Relaxed crystal structures

K3AsSe4 (Pnma), relaxed in HSE06:
{"group": "Pnma", "cell": {"a": 9.563, "b": 11.052, "c": 10.056}, "sites": [["K", "4c", 0.1366, 0.25, 0.0772], ["K", "8d", 0.0735, 0.5459, 0.304], ["As", "4c", 0.2227, 0.25, 0.5223], ["Se", "4c", 0.0142, 0.25, 0.4019], ["Se", "4c", 0.1712, 0.25, 0.7475], ["Se", "8d", 0.1499, 0.5769, 0.9732]]}

HgIn2O4 (Fd-3m), relaxed in HSE06:
{"group": "Fd-3m", "origin": 2, "cell": {"a": 9.26}, "sites": [["Hg", "8a", 0.125, 0.125, 0.125], ["In", "16d", 0.5, 0.5, 0.5], ["O", "32e", 0.2653, 0.2653, 0.2653]]}

Bi2O2(SO4) (P21/c), relaxed in HSE06:
{"group": "P2_1/n", "cell": {"a": 13.403, "b": 4.983, "c": 9.107, "beta": 108.19}, "sites": [["Bi", "4e", 0.1229, -0.039, 0.1653], ["Bi", "4e", 0.0706, 0.5515, 0.8524], ["S", "4e", 0.3403, 0.9537, 1.0261], ["O", "4e", 0.0475, -0.0325, 0.893], ["O", "4e", 0.0829, 0.5536, 0.1111], ["O", "4e", 0.4402, 0.8262, 0.1224], ["O", "4e", 0.3345, 0.9563, 0.8655], ["O", "4e", 0.2531, 0.786, 0.0483], ["O", "4e", 0.3304, 0.227, 1.0834]]}

Cs2Cd2S3 (C2/m), relaxed in HSE06:
{"group": "C2/m", "cell": {"a": 14.386, "b": 4.311, "c": 8.763, "beta": 123.96}, "sites": [["Cs", "4i", 0.4393, 0, 0.6589], ["Cd", "4i", 0.1942, 0, 0.0754], ["S", "2a", 0, 0, 0], ["S", "4i", 0.1908, 0, 0.7681]]}
